Relaxed structures from a DFT study of O on Se's site beside a vacancy of Se across the layer in free-standing monolayer 2H-WSe2

They can include metastable forms and reference structures, such as a clean host or a free molecule. Learned potentials proposed many of the starting structures, and made any amorphous part.

A slab (OSe70W36, charge +2), relaxed in r2SCAN+rVV10:
107
Lattice="19.7951 0 0 -9.8975 17.143 0 0 0 19" pbc="T T F"
Se 3.251 1.929 7.819
Se 6.588 1.911 7.829
Se 9.899 1.908 7.835
Se 13.209 1.911 7.832
Se 16.544 1.929 7.824
Se -1.648 4.705 7.823
Se 1.647 4.707 7.82
Se 4.948 4.761 7.845
Se 8.249 4.762 7.83
Se 11.547 4.762 7.832
Se 14.847 4.76 7.849
Se -3.301 7.604 7.831
Se 0 7.585 7.844
Se 3.3 7.605 7.829
Se 6.6 7.618 7.83
Se 9.898 7.618 7.834
Se 13.196 7.617 7.832
Se -4.952 10.473 7.836
Se -1.651 10.465 7.831
Se 1.651 10.466 7.83
Se 4.953 10.474 7.835
Se 8.249 10.475 7.831
Se 11.546 10.474 7.832
Se -6.611 13.338 7.83
Se -3.308 13.336 7.83
Se 0 13.332 7.833
Se 3.309 13.336 7.831
Se 6.611 13.338 7.831
Se 9.897 13.333 7.848
Se -8.295 16.217 7.821
Se -4.977 16.206 7.843
Se -1.657 16.195 7.83
Se 1.658 16.196 7.831
Se 4.978 16.206 7.846
Se 8.293 16.218 7.823
O 0 1.903 8.963
W 3.24 0.033 9.496
W 6.588 0.012 9.496
W 9.898 0 9.496
W 13.207 0.012 9.499
W 16.555 0.033 9.5
W 4.933 2.848 9.505
W 14.862 2.847 9.509
W 1.655 2.859 9.498
W 8.24 2.86 9.498
W 11.555 2.86 9.5
W 18.141 2.858 9.503
W 0 5.644 9.497
W -3.284 5.704 9.509
W 3.284 5.704 9.505
W 6.605 5.717 9.5
W 9.898 5.711 9.5
W 13.19 5.717 9.503
W -1.656 8.555 9.498
W 1.656 8.555 9.497
W 4.948 8.561 9.498
W 8.246 8.571 9.499
W 11.549 8.571 9.5
W 14.847 8.561 9.5
W -3.3 11.427 9.496
W 0 11.419 9.494
W 3.3 11.427 9.496
W 6.606 11.432 9.5
W 9.898 11.42 9.502
W 13.189 11.432 9.5
W -8.248 14.302 9.507
W -4.965 14.287 9.497
W -1.657 14.289 9.494
W 1.657 14.289 9.495
W 4.965 14.287 9.499
W 8.248 14.302 9.509
W 9.897 17.136 9.501
Se 3.253 1.923 11.176
Se 6.592 1.907 11.168
Se 9.897 1.905 11.161
Se 13.202 1.907 11.172
Se 16.542 1.923 11.181
Se -1.643 4.712 11.18
Se 1.644 4.711 11.177
Se 4.953 4.763 11.16
Se 8.249 4.761 11.168
Se 11.545 4.761 11.17
Se 14.842 4.764 11.164
Se -3.298 7.611 11.171
Se 0.001 7.584 11.151
Se 3.299 7.611 11.169
Se 6.599 7.619 11.168
Se 9.897 7.618 11.165
Se 13.195 7.62 11.17
Se -4.95 10.475 11.161
Se -1.649 10.468 11.161
Se 1.649 10.467 11.161
Se 4.95 10.474 11.161
Se 8.247 10.473 11.169
Se 11.548 10.473 11.17
Se -6.604 13.336 11.17
Se -3.306 13.337 11.161
Se 0 13.332 11.156
Se 3.305 13.336 11.162
Se 6.604 13.335 11.171
Se 9.898 13.327 11.163
Se -8.287 16.22 11.178
Se -4.978 16.207 11.15
Se -1.657 16.193 11.161
Se 1.656 16.193 11.162
Se 4.978 16.206 11.153
Se 8.288 16.219 11.18

A slab (OSe70W36), relaxed in r2SCAN+rVV10:
107
Lattice="19.7951 0 0 -9.8975 17.143 0 0 0 19" pbc="T T F"
Se 3.178 1.913 7.844
Se 6.559 1.908 7.836
Se 9.898 1.906 7.837
Se 13.237 1.908 7.839
Se 16.616 1.912 7.847
Se -1.598 4.651 7.846
Se 1.597 4.651 7.844
Se 4.927 4.748 7.831
Se 14.868 4.747 7.834
Se 8.241 4.756 7.833
Se 11.555 4.756 7.834
Se -3.284 7.581 7.838
Se 0 7.576 7.839
Se 3.283 7.581 7.836
Se 6.591 7.613 7.832
Se 9.898 7.618 7.832
Se 13.204 7.613 7.834
Se -4.951 10.473 7.837
Se -1.65 10.462 7.838
Se 1.65 10.462 7.837
Se 4.951 10.474 7.836
Se 8.248 10.484 7.833
Se 11.547 10.484 7.834
Se -3.311 13.338 7.837
Se 0 13.332 7.837
Se 3.311 13.339 7.839
Se -6.622 13.364 7.837
Se 6.622 13.365 7.838
Se 9.897 13.358 7.833
Se -4.985 16.21 7.839
Se -1.66 16.196 7.838
Se 1.661 16.196 7.839
Se 4.985 16.21 7.842
Se -8.317 16.289 7.845
Se 8.316 16.289 7.847
W 3.25 0.027 9.507
W 6.575 0.006 9.498
W 9.898 0.002 9.498
W 13.22 0.006 9.501
W 16.545 0.027 9.51
W 0 0.227 9.5
W -1.451 2.741 9.5
W 1.451 2.741 9.499
W 4.893 2.855 9.498
W 8.231 2.853 9.496
W 11.564 2.853 9.498
W 14.903 2.855 9.502
W -3.27 5.665 9.501
W 0 5.656 9.508
W 3.27 5.664 9.498
W 6.585 5.705 9.495
W 9.898 5.71 9.495
W 13.21 5.705 9.498
W -1.644 8.546 9.499
W 1.644 8.546 9.498
W -4.938 8.557 9.497
W 4.938 8.557 9.495
W 8.246 8.571 9.495
W 11.55 8.571 9.496
W -6.604 11.443 9.497
W -3.302 11.426 9.497
W 0 11.421 9.498
W 3.302 11.426 9.498
W 6.604 11.443 9.497
W 9.898 11.443 9.497
W -8.275 14.334 9.5
W -4.967 14.301 9.498
W -1.655 14.288 9.498
W 1.655 14.288 9.5
W 4.967 14.301 9.501
W 8.275 14.334 9.501
O 0 1.904 10.672
Se 3.188 1.923 11.166
Se 6.562 1.91 11.158
Se 9.897 1.908 11.158
Se 13.232 1.91 11.161
Se 16.608 1.923 11.169
Se -1.61 4.654 11.168
Se 1.611 4.654 11.166
Se 4.929 4.749 11.16
Se 14.867 4.749 11.164
Se 8.241 4.758 11.158
Se 11.554 4.758 11.16
Se -3.287 7.584 11.159
Se 0 7.584 11.162
Se 3.287 7.583 11.157
Se 6.592 7.613 11.157
Se 9.897 7.618 11.158
Se 13.203 7.614 11.159
Se -4.952 10.473 11.157
Se -1.651 10.463 11.159
Se 1.651 10.462 11.159
Se 4.952 10.472 11.157
Se 8.249 10.482 11.158
Se 11.547 10.482 11.159
Se -3.31 13.337 11.159
Se 0 13.332 11.16
Se 3.31 13.336 11.16
Se -6.622 13.36 11.159
Se 6.622 13.359 11.16
Se 9.898 13.355 11.163
Se -4.978 16.206 11.162
Se -1.66 16.197 11.159
Se 1.659 16.196 11.161
Se 4.978 16.206 11.165
Se -8.32 16.276 11.167
Se 8.321 16.276 11.169

A slab (OSe70W36, charge +1, net moment 1 μB), relaxed in r2SCAN+rVV10:
107
Lattice="19.7951 0 0 -9.8975 17.143 0 0 0 19" pbc="T T F"
Se 3.205 1.919 7.841
Se 6.571 1.908 7.83
Se 9.898 1.907 7.834
Se 13.225 1.908 7.835
Se 16.589 1.918 7.845
Se -1.616 4.673 7.843
Se 1.615 4.674 7.841
Se 4.936 4.754 7.828
Se 8.244 4.759 7.827
Se 11.552 4.759 7.829
Se 14.858 4.754 7.833
Se -3.289 7.592 7.832
Se -0.001 7.577 7.841
Se 3.288 7.593 7.829
Se 6.594 7.616 7.825
Se 9.898 7.618 7.827
Se 13.201 7.615 7.828
Se -4.951 10.474 7.833
Se -1.65 10.464 7.834
Se 1.649 10.465 7.833
Se 4.951 10.475 7.832
Se 8.248 10.481 7.827
Se 11.547 10.481 7.827
Se -3.31 13.339 7.834
Se 0 13.333 7.835
Se 3.309 13.34 7.835
Se 9.897 13.347 7.831
Se -6.616 13.355 7.831
Se 6.615 13.356 7.832
Se -4.985 16.211 7.841
Se -1.66 16.196 7.834
Se 1.66 16.197 7.836
Se 4.984 16.212 7.845
Se -8.308 16.263 7.842
Se 8.306 16.263 7.844
W 3.247 0.03 9.508
W 6.58 0.009 9.497
W 9.897 0.002 9.497
W 13.215 0.009 9.501
W 16.547 0.03 9.512
W 0 0.137 9.511
W -1.53 2.788 9.511
W 1.529 2.788 9.508
W 4.909 2.854 9.493
W 8.235 2.857 9.493
W 11.56 2.857 9.496
W 14.886 2.854 9.499
W -3.277 5.681 9.497
W -0.001 5.654 9.509
W 3.277 5.681 9.493
W 6.592 5.711 9.491
W 9.897 5.712 9.492
W 13.202 5.71 9.495
W -4.943 8.559 9.495
W -1.649 8.55 9.497
W 1.648 8.55 9.496
W 4.942 8.56 9.492
W 8.246 8.572 9.491
W 11.549 8.572 9.492
W -6.605 11.439 9.494
W -3.302 11.427 9.495
W 0 11.421 9.496
W 3.301 11.427 9.495
W 6.605 11.439 9.494
W 9.897 11.435 9.493
W -8.266 14.321 9.496
W -4.967 14.296 9.497
W -1.656 14.289 9.496
W 1.655 14.289 9.498
W 4.966 14.297 9.499
W 8.265 14.32 9.497
O 0 1.905 10.48
Se 3.219 1.927 11.169
Se 6.574 1.911 11.159
Se 9.896 1.909 11.157
Se 13.22 1.911 11.163
Se 16.576 1.926 11.175
Se -1.628 4.682 11.172
Se 1.629 4.682 11.169
Se 4.938 4.756 11.154
Se 8.244 4.761 11.157
Se 11.549 4.761 11.16
Se 14.856 4.756 11.159
Se -3.293 7.595 11.161
Se 0 7.591 11.16
Se 3.293 7.595 11.158
Se 6.595 7.616 11.156
Se 9.897 7.619 11.156
Se 13.199 7.617 11.159
Se -4.953 10.474 11.156
Se -1.651 10.466 11.159
Se 1.651 10.465 11.158
Se 4.952 10.473 11.155
Se 8.248 10.478 11.157
Se 11.546 10.479 11.158
Se -6.616 13.35 11.16
Se -3.309 13.337 11.159
Se -0.001 13.333 11.158
Se 3.308 13.336 11.16
Se 6.615 13.349 11.161
Se 9.898 13.344 11.157
Se -8.306 16.248 11.171
Se -4.974 16.205 11.16
Se -1.659 16.196 11.159
Se 1.656 16.196 11.161
Se 4.973 16.204 11.163
Se 8.307 16.247 11.172

A slab (OSe70W36, charge +1, net moment 3 μB), relaxed in r2SCAN+rVV10:
107
Lattice="19.7951 0 0 -9.8975 17.143 0 0 0 19" pbc="T T F"
Se 3.245 1.907 7.814
Se 6.579 1.906 7.826
Se 9.897 1.907 7.824
Se 13.216 1.906 7.826
Se 16.55 1.909 7.815
Se -1.623 4.642 7.847
Se 1.623 4.64 7.847
Se 4.937 4.753 7.829
Se 8.247 4.758 7.821
Se 11.548 4.758 7.821
Se 14.857 4.753 7.83
Se -3.291 7.58 7.823
Se 0 7.572 7.827
Se 3.291 7.579 7.823
Se 6.592 7.614 7.819
Se 9.897 7.622 7.816
Se 13.203 7.614 7.819
Se -4.951 10.476 7.818
Se -1.647 10.457 7.82
Se 1.647 10.456 7.82
Se 4.951 10.476 7.818
Se 8.25 10.484 7.812
Se 11.545 10.484 7.812
Se -3.308 13.334 7.821
Se 0 13.331 7.821
Se 3.308 13.334 7.82
Se -6.611 13.36 7.813
Se 6.612 13.36 7.813
Se 9.897 13.363 7.807
Se -4.97 16.209 7.826
Se -1.654 16.192 7.824
Se 1.654 16.192 7.824
Se 4.971 16.209 7.826
Se -8.297 16.282 7.815
Se 8.299 16.283 7.816
W 3.27 0.031 9.494
W 6.59 0.002 9.49
W 9.898 0.002 9.488
W 13.205 0.002 9.489
W 16.526 0.032 9.494
W 0.003 0.184 9.457
W 1.618 2.751 9.525
W 18.175 2.756 9.528
W 4.922 2.85 9.492
W 8.239 2.855 9.488
W 11.555 2.854 9.488
W 14.873 2.85 9.493
W -3.275 5.672 9.496
W 0 5.656 9.496
W 3.274 5.672 9.496
W 6.598 5.708 9.487
W 9.897 5.718 9.485
W 13.196 5.709 9.487
W -1.651 8.543 9.485
W 1.651 8.543 9.485
W -4.941 8.565 9.483
W 4.941 8.565 9.483
W 8.245 8.576 9.48
W 11.55 8.575 9.48
W -6.607 11.444 9.478
W -3.298 11.421 9.481
W 0 11.421 9.483
W 3.298 11.422 9.481
W 6.607 11.444 9.477
W 9.898 11.449 9.473
W -8.262 14.333 9.471
W -4.961 14.3 9.483
W -1.655 14.282 9.486
W 1.655 14.282 9.485
W 4.962 14.3 9.482
W 8.263 14.333 9.471
O -0.001 1.94 10.435
Se 0 7.585 11.147
Se 6.595 7.62 11.147
Se 9.897 7.628 11.146
Se 13.2 7.621 11.147
Se -4.955 10.479 11.143
Se -1.649 10.46 11.145
Se 1.649 10.459 11.145
Se 4.955 10.479 11.142
Se 8.253 10.489 11.141
Se 11.542 10.489 11.141
Se -3.31 13.331 11.146
Se 0 13.328 11.148
Se 3.31 13.331 11.145
Se -6.62 13.359 11.141
Se 6.62 13.359 11.141
Se 9.897 13.365 11.133
Se -8.315 16.268 11.138
Se 8.315 16.269 11.137
Se 3.267 1.908 11.192
Se 6.585 1.905 11.155
Se 9.897 1.906 11.153
Se 13.209 1.905 11.155
Se 16.527 1.907 11.193
Se -1.62 4.693 11.177
Se 1.62 4.691 11.176
Se 4.943 4.757 11.154
Se 8.249 4.761 11.153
Se 11.546 4.761 11.153
Se 14.851 4.757 11.154
Se -3.296 7.592 11.151
Se 3.296 7.592 11.151
Se -4.967 16.2 11.153
Se -1.653 16.188 11.152
Se 1.653 16.188 11.151
Se 4.968 16.2 11.152

A slab (OSe70W36, charge +1, net moment 1 μB), relaxed in r2SCAN+rVV10:
107
Lattice="19.7951 0 0 -9.8975 17.143 0 0 0 19" pbc="T T F"
Se 3.175 1.914 7.839
Se 6.561 1.908 7.832
Se 9.898 1.905 7.838
Se 13.235 1.91 7.839
Se 16.618 1.914 7.845
Se -1.6 4.654 7.846
Se 1.597 4.653 7.841
Se 4.924 4.745 7.825
Se 14.868 4.744 7.834
Se 8.239 4.759 7.829
Se 11.558 4.757 7.833
Se -3.283 7.583 7.834
Se -0.003 7.576 7.833
Se 3.281 7.585 7.83
Se 6.593 7.614 7.829
Se 9.897 7.616 7.831
Se 13.202 7.614 7.833
Se -4.954 10.471 7.835
Se -1.653 10.464 7.835
Se 1.652 10.464 7.834
Se 4.951 10.473 7.835
Se 8.246 10.488 7.832
Se 11.548 10.485 7.832
Se -3.309 13.34 7.835
Se 0 13.332 7.836
Se 3.31 13.343 7.838
Se -6.625 13.366 7.834
Se 6.624 13.366 7.837
Se 9.895 13.357 7.834
Se -4.988 16.208 7.837
Se -1.662 16.199 7.835
Se 1.664 16.198 7.838
Se 4.986 16.21 7.846
Se -8.318 16.29 7.845
Se 8.315 16.292 7.848
W 3.25 0.033 9.506
W 6.57 0.006 9.496
W 13.22 0.01 9.503
W 16.547 0.033 9.514
W -0.001 0.223 9.504
W -1.452 2.741 9.5
W 1.446 2.739 9.493
W 4.893 2.852 9.495
W 8.23 2.858 9.495
W 11.562 2.856 9.499
W 14.903 2.851 9.504
W -3.274 5.669 9.5
W 0.001 5.661 9.505
W 3.272 5.67 9.493
W 6.579 5.705 9.492
W 9.898 5.707 9.495
W 13.212 5.707 9.498
W -1.642 8.548 9.497
W 1.638 8.546 9.495
W -4.937 8.554 9.496
W 4.938 8.553 9.493
W 8.246 8.575 9.494
W 11.547 8.573 9.496
W -6.603 11.448 9.496
W -3.306 11.427 9.496
W 0.001 11.418 9.497
W 3.303 11.43 9.497
W 6.601 11.446 9.497
W 9.898 11.44 9.497
W -8.276 14.333 9.5
W -4.968 14.298 9.497
W -1.654 14.292 9.497
W 1.652 14.29 9.5
W 4.969 14.297 9.502
W 8.274 14.336 9.503
W 0.001 17.141 9.498
O -0.001 1.901 10.672
Se 3.184 1.927 11.164
Se 6.562 1.912 11.157
Se 9.894 1.907 11.157
Se 13.23 1.914 11.165
Se 16.611 1.926 11.174
Se -1.61 4.658 11.166
Se 1.612 4.655 11.162
Se 4.924 4.746 11.158
Se 14.867 4.748 11.166
Se 8.237 4.761 11.158
Se 11.555 4.76 11.162
Se -3.284 7.586 11.161
Se -0.001 7.584 11.164
Se 3.284 7.585 11.156
Se 6.593 7.613 11.157
Se 9.895 7.616 11.159
Se 13.201 7.616 11.161
Se -4.954 10.472 11.157
Se -1.653 10.465 11.158
Se 1.653 10.462 11.158
Se 4.95 10.47 11.156
Se 8.246 10.484 11.16
Se 11.548 10.484 11.16
Se -3.309 13.338 11.159
Se -0.002 13.33 11.16
Se 3.308 13.338 11.162
Se -6.623 13.362 11.162
Se 6.624 13.359 11.165
Se 9.897 13.354 11.164
Se -4.981 16.205 11.161
Se -1.663 16.199 11.16
Se 1.66 16.197 11.164
Se 4.978 16.205 11.166
Se -8.317 16.277 11.17
Se 8.32 16.277 11.175

A slab (OSe70W36, charge -1, net moment 1 μB), relaxed in r2SCAN+rVV10:
107
Lattice="19.7951 0 0 -9.8975 17.143 0 0 0 19" pbc="T T F"
Se 3.177 1.887 7.817
Se 6.557 1.902 7.82
Se 9.899 1.906 7.823
Se 13.242 1.912 7.829
Se 1.578 4.637 7.83
Se -1.612 4.671 7.833
Se 4.914 4.74 7.813
Se 8.236 4.754 7.817
Se 11.555 4.757 7.824
Se 14.867 4.75 7.834
Se -3.287 7.585 7.832
Se -0.005 7.58 7.827
Se 3.275 7.579 7.817
Se 6.586 7.611 7.815
Se 9.896 7.617 7.819
Se 13.203 7.614 7.826
Se -4.95 10.473 7.828
Se -1.65 10.463 7.825
Se 1.649 10.465 7.819
Se 4.951 10.475 7.818
Se 8.248 10.485 7.819
Se 11.547 10.484 7.823
Se -3.307 13.336 7.827
Se 0.002 13.333 7.822
Se 3.314 13.342 7.819
Se -6.617 13.359 7.829
Se 6.627 13.371 7.822
Se 9.899 13.36 7.826
Se -4.974 16.2 7.827
Se -1.656 16.194 7.823
Se 1.666 16.199 7.822
Se 4.996 16.219 7.828
Se -8.287 16.272 7.817
Se 16.629 1.94 7.855
Se 8.351 16.301 7.853
W 3.264 0.004 9.497
W 6.58 0 9.485
W 9.901 0 9.482
W 13.222 0.006 9.485
W 16.551 0.037 9.497
W 0.078 0.211 9.5
W 1.425 2.692 9.454
W -1.472 2.808 9.53
W 4.887 2.846 9.479
W 8.228 2.849 9.479
W 11.562 2.852 9.485
W 14.898 2.859 9.502
W -3.275 5.676 9.5
W -0.018 5.667 9.497
W 3.26 5.662 9.48
W 6.577 5.701 9.475
W 9.892 5.708 9.481
W 13.205 5.709 9.49
W -4.941 8.561 9.489
W -1.645 8.552 9.489
W 1.642 8.551 9.481
W 4.932 8.556 9.475
W 8.24 8.57 9.478
W 11.547 8.572 9.484
W -6.603 11.441 9.487
W -3.299 11.426 9.488
W 0.002 11.423 9.483
W 3.302 11.429 9.478
W 6.602 11.446 9.478
W 9.898 11.441 9.484
W -8.267 14.329 9.492
W -4.959 14.297 9.49
W -1.651 14.287 9.485
W 1.658 14.289 9.481
W 4.968 14.304 9.481
W 8.277 14.333 9.493
O -0.016 1.9 10.657
Se 3.182 1.918 11.141
Se 6.557 1.909 11.141
Se 9.894 1.906 11.141
Se 1.601 4.645 11.137
Se 4.917 4.743 11.137
Se 8.232 4.755 11.139
Se 11.546 4.757 11.146
Se 3.282 7.58 11.138
Se 6.584 7.609 11.136
Se 9.89 7.617 11.142
Se -4.951 10.475 11.148
Se -1.647 10.467 11.148
Se 1.654 10.466 11.141
Se 4.95 10.472 11.135
Se 8.244 10.481 11.141
Se 11.544 10.482 11.147
Se -3.303 13.336 11.149
Se 0.006 13.333 11.144
Se 3.313 13.338 11.14
Se 6.62 13.361 11.144
Se -1.653 16.196 11.145
Se 1.663 16.196 11.143
Se 4.986 16.209 11.145
Se 13.226 1.907 11.15
Se 16.585 1.914 11.177
Se -1.621 4.697 11.187
Se 14.859 4.754 11.16
Se -3.29 7.596 11.154
Se 0.003 7.591 11.151
Se 13.198 7.617 11.15
Se -6.616 13.354 11.15
Se 9.897 13.353 11.151
Se -4.965 16.201 11.156
Se -8.297 16.253 11.173
Se 8.316 16.274 11.158

A slab (OSe70W36, charge -1, net moment 1 μB), relaxed in HSE06:
107
Lattice="19.7233 0 0 -9.8616 17.0809 0 0 0 19" pbc="T T F"
Se 3.164 1.88 7.824
Se 6.534 1.895 7.824
Se 9.864 1.9 7.825
Se 13.195 1.907 7.833
Se 1.573 4.625 7.834
Se -1.604 4.658 7.839
Se 4.899 4.725 7.814
Se 8.208 4.737 7.818
Se 11.514 4.741 7.826
Se 14.814 4.734 7.837
Se -3.275 7.559 7.836
Se -0.005 7.555 7.831
Se 3.265 7.553 7.82
Se 6.564 7.584 7.816
Se 9.862 7.59 7.821
Se 13.156 7.587 7.829
Se -4.931 10.436 7.832
Se -1.643 10.426 7.83
Se 1.644 10.428 7.823
Se 4.934 10.438 7.821
Se 8.22 10.447 7.821
Se 11.507 10.446 7.826
Se -6.592 13.312 7.833
Se -3.294 13.288 7.831
Se 0.003 13.286 7.825
Se 3.303 13.295 7.822
Se 6.605 13.322 7.826
Se 9.865 13.311 7.829
Se -4.955 16.142 7.832
Se -1.649 16.136 7.827
Se 1.661 16.141 7.825
Se -8.255 16.213 7.824
Se 4.978 16.16 7.831
Se 16.569 1.935 7.862
Se 8.321 16.24 7.859
W 3.255 0.004 9.5
W 6.558 0.001 9.485
W 9.866 0.001 9.482
W 13.175 0.007 9.485
W 16.49 0.034 9.498
W 0.077 0.201 9.509
W 1.421 2.69 9.459
W -1.466 2.803 9.535
W 4.87 2.839 9.478
W 8.199 2.841 9.478
W 11.521 2.843 9.484
W 14.843 2.851 9.502
W 3.252 5.642 9.478
W -3.264 5.657 9.501
W -0.014 5.651 9.499
W 6.555 5.681 9.473
W 9.857 5.689 9.479
W 13.158 5.689 9.49
W -4.922 8.531 9.489
W -1.638 8.523 9.49
W 1.637 8.521 9.481
W 4.916 8.525 9.474
W 8.212 8.54 9.477
W 11.506 8.541 9.484
W -6.578 11.399 9.487
W -3.286 11.386 9.488
W 0.003 11.383 9.483
W 3.291 11.388 9.477
W 6.58 11.404 9.478
W 9.863 11.399 9.484
W -4.939 14.245 9.491
W -1.644 14.236 9.485
W 1.653 14.238 9.481
W -8.236 14.275 9.492
W 4.951 14.252 9.481
W 8.25 14.279 9.493
O -0.015 1.893 10.651
Se 3.173 1.913 11.137
Se 6.534 1.904 11.136
Se 9.858 1.901 11.136
Se 13.178 1.901 11.146
Se 1.599 4.631 11.134
Se 4.902 4.728 11.133
Se 8.203 4.739 11.134
Se 11.505 4.741 11.142
Se 0.004 7.567 11.149
Se 3.272 7.553 11.133
Se 6.562 7.582 11.132
Se 9.855 7.589 11.138
Se 13.15 7.59 11.146
Se -4.932 10.438 11.145
Se -1.639 10.431 11.145
Se 1.65 10.429 11.137
Se 4.934 10.434 11.131
Se 8.215 10.443 11.137
Se 11.503 10.443 11.144
Se -6.59 13.305 11.147
Se -3.289 13.288 11.146
Se 0.007 13.286 11.14
Se 3.302 13.291 11.136
Se 6.597 13.311 11.14
Se 9.863 13.303 11.148
Se -1.646 16.138 11.141
Se 1.658 16.138 11.139
Se 4.967 16.15 11.142
Se 16.522 1.907 11.175
Se -1.616 4.687 11.186
Se 14.804 4.738 11.157
Se -3.278 7.57 11.15
Se -4.944 16.142 11.153
Se -8.263 16.189 11.173
Se 8.283 16.211 11.157

A slab (OSe70W36, charge -2), relaxed in r2SCAN+rVV10:
107
Lattice="19.7951 0 0 -9.8975 17.143 0 0 0 19" pbc="T T F"
Se 3.154 1.873 7.815
Se 6.553 1.894 7.809
Se 9.901 1.904 7.812
Se 13.251 1.913 7.818
Se 1.551 4.648 7.816
Se -1.611 4.705 7.804
Se 4.892 4.728 7.81
Se 8.229 4.75 7.806
Se 11.554 4.756 7.815
Se 14.869 4.752 7.83
Se -3.286 7.593 7.828
Se -0.007 7.594 7.823
Se 3.269 7.583 7.809
Se 6.579 7.607 7.806
Se 9.893 7.616 7.812
Se 13.204 7.615 7.82
Se -4.948 10.475 7.826
Se -1.649 10.468 7.822
Se 1.651 10.473 7.813
Se 4.951 10.478 7.812
Se 8.247 10.484 7.814
Se 11.548 10.483 7.819
Se -3.304 13.336 7.823
Se 0.007 13.336 7.816
Se 3.321 13.348 7.811
Se -6.613 13.356 7.828
Se 6.634 13.375 7.818
Se 9.901 13.357 7.83
Se -4.971 16.195 7.823
Se -1.651 16.192 7.813
Se 1.674 16.2 7.811
Se 5.011 16.226 7.823
Se -8.274 16.251 7.803
Se 16.661 1.964 7.871
Se 8.383 16.304 7.871
W 1.348 2.678 9.41
W 9.906 -0.001 9.471
W 13.229 0.009 9.476
W 16.564 0.04 9.493
W 0.134 0.179 9.528
W 4.883 2.827 9.474
W 8.225 2.843 9.466
W 11.567 2.849 9.473
W -1.43 2.879 9.531
W 14.899 2.863 9.499
W -3.276 5.686 9.496
W -0.044 5.692 9.497
W 3.241 5.67 9.474
W 6.568 5.695 9.463
W 9.888 5.704 9.469
W 13.203 5.71 9.483
W -4.941 8.563 9.485
W -1.643 8.562 9.488
W 1.642 8.562 9.477
W 4.926 8.557 9.466
W 8.236 8.567 9.469
W 11.546 8.57 9.478
W -6.601 11.438 9.485
W -3.296 11.429 9.485
W 0.005 11.429 9.479
W 3.304 11.435 9.471
W 6.603 11.449 9.473
W 9.898 11.436 9.482
W -8.259 14.318 9.496
W -4.952 14.294 9.488
W -1.646 14.288 9.479
W 1.664 14.293 9.473
W 4.974 14.308 9.476
W 8.28 14.327 9.498
W -6.637 17.114 9.497
W -3.31 17.14 9.477
O -0.033 1.884 10.661
Se 3.173 1.912 11.121
Se 6.555 1.903 11.133
Se 9.895 1.906 11.127
Se 13.23 1.908 11.143
Se 1.594 4.646 11.12
Se 4.902 4.734 11.12
Se 8.224 4.75 11.125
Se 11.543 4.754 11.135
Se 3.277 7.581 11.133
Se 6.577 7.603 11.124
Se 9.886 7.612 11.131
Se 13.196 7.615 11.144
Se -4.949 10.475 11.144
Se -1.643 10.474 11.146
Se 1.658 10.475 11.137
Se 4.95 10.472 11.127
Se 8.24 10.476 11.134
Se 11.544 10.476 11.144
Se -3.296 13.338 11.146
Se 0.012 13.339 11.137
Se 3.318 13.344 11.133
Se 6.619 13.36 11.143
Se -1.645 16.196 11.137
Se 1.67 16.2 11.133
Se 4.996 16.217 11.137
Se 16.599 1.925 11.163
Se -1.634 4.726 11.197
Se 14.857 4.757 11.154
Se -3.292 7.603 11.151
Se 0.005 7.605 11.154
Se -6.607 13.346 11.151
Se 9.899 13.344 11.153
Se -8.27 16.221 11.197
Se -4.956 16.199 11.155
Se 8.319 16.269 11.161

A slab (OSe70W36, charge -2), relaxed in HSE06:
107
Lattice="19.7233 0 0 -9.8616 17.0809 0 0 0 19" pbc="T T F"
Se 3.142 1.861 7.818
Se 6.527 1.887 7.81
Se 9.865 1.897 7.812
Se 13.204 1.907 7.819
Se 1.54 4.632 7.821
Se -1.604 4.69 7.807
Se 4.875 4.711 7.807
Se 8.199 4.732 7.804
Se 11.512 4.739 7.814
Se 14.814 4.735 7.829
Se -3.274 7.566 7.83
Se -0.008 7.568 7.825
Se 3.255 7.553 7.809
Se 6.555 7.579 7.804
Se 9.857 7.587 7.81
Se 13.155 7.588 7.818
Se -4.93 10.437 7.824
Se -1.643 10.43 7.823
Se 1.645 10.434 7.814
Se 4.933 10.439 7.811
Se 8.218 10.445 7.813
Se 11.507 10.444 7.818
Se -6.588 13.307 7.829
Se -3.292 13.288 7.823
Se 0.007 13.288 7.816
Se 3.309 13.299 7.811
Se 6.611 13.326 7.818
Se 9.866 13.307 7.828
Se -4.954 16.134 7.825
Se -1.645 16.133 7.814
Se 1.668 16.142 7.812
Se -8.243 16.193 7.806
Se 4.994 16.167 7.822
Se 16.604 1.96 7.877
Se 8.356 16.243 7.875
W 1.351 2.671 9.415
W 9.87 0 9.468
W 13.182 0.009 9.472
W 16.504 0.037 9.49
W 0.137 0.174 9.533
W 4.864 2.821 9.469
W 8.195 2.834 9.462
W 11.524 2.84 9.469
W -1.424 2.878 9.536
W 14.844 2.856 9.496
W 3.232 5.646 9.469
W -3.267 5.667 9.493
W -0.046 5.677 9.499
W 6.543 5.674 9.457
W 9.851 5.684 9.464
W 13.154 5.69 9.478
W -4.925 8.533 9.481
W -1.637 8.533 9.486
W 1.635 8.53 9.474
W 4.909 8.524 9.461
W 8.205 8.535 9.464
W 11.503 8.538 9.473
W -6.577 11.394 9.48
W -3.284 11.387 9.481
W 0.005 11.388 9.475
W 3.293 11.393 9.467
W 6.579 11.404 9.468
W 9.863 11.392 9.477
W -4.933 14.241 9.485
W -1.639 14.236 9.475
W 1.658 14.241 9.469
W -8.23 14.263 9.492
W 4.956 14.256 9.472
W 8.253 14.272 9.494
W -6.61 17.049 9.498
W -3.299 17.077 9.475
O -0.029 1.879 10.656
Se 3.163 1.904 11.117
Se 6.531 1.898 11.125
Se 9.858 1.9 11.12
Se 13.181 1.901 11.135
Se 1.588 4.631 11.116
Se 4.886 4.717 11.113
Se 8.194 4.734 11.116
Se 11.5 4.738 11.126
Se 14.8 4.741 11.147
Se -3.282 7.578 11.143
Se 3.266 7.551 11.124
Se 6.554 7.574 11.116
Se 9.849 7.583 11.122
Se 13.147 7.588 11.136
Se -4.931 10.437 11.137
Se -1.638 10.438 11.139
Se 1.652 10.437 11.129
Se 4.932 10.432 11.119
Se 8.211 10.436 11.125
Se 11.502 10.437 11.135
Se -6.583 13.295 11.143
Se -3.283 13.288 11.139
Se 0.013 13.291 11.13
Se 3.307 13.296 11.125
Se 6.595 13.309 11.134
Se 9.863 13.292 11.145
Se -1.639 16.138 11.13
Se 1.664 16.141 11.125
Se 4.978 16.158 11.13
Se 16.536 1.917 11.156
Se -1.633 4.717 11.196
Se 0.004 7.582 11.15
Se -4.936 16.137 11.15
Se -8.237 16.155 11.194
Se 8.286 16.206 11.154
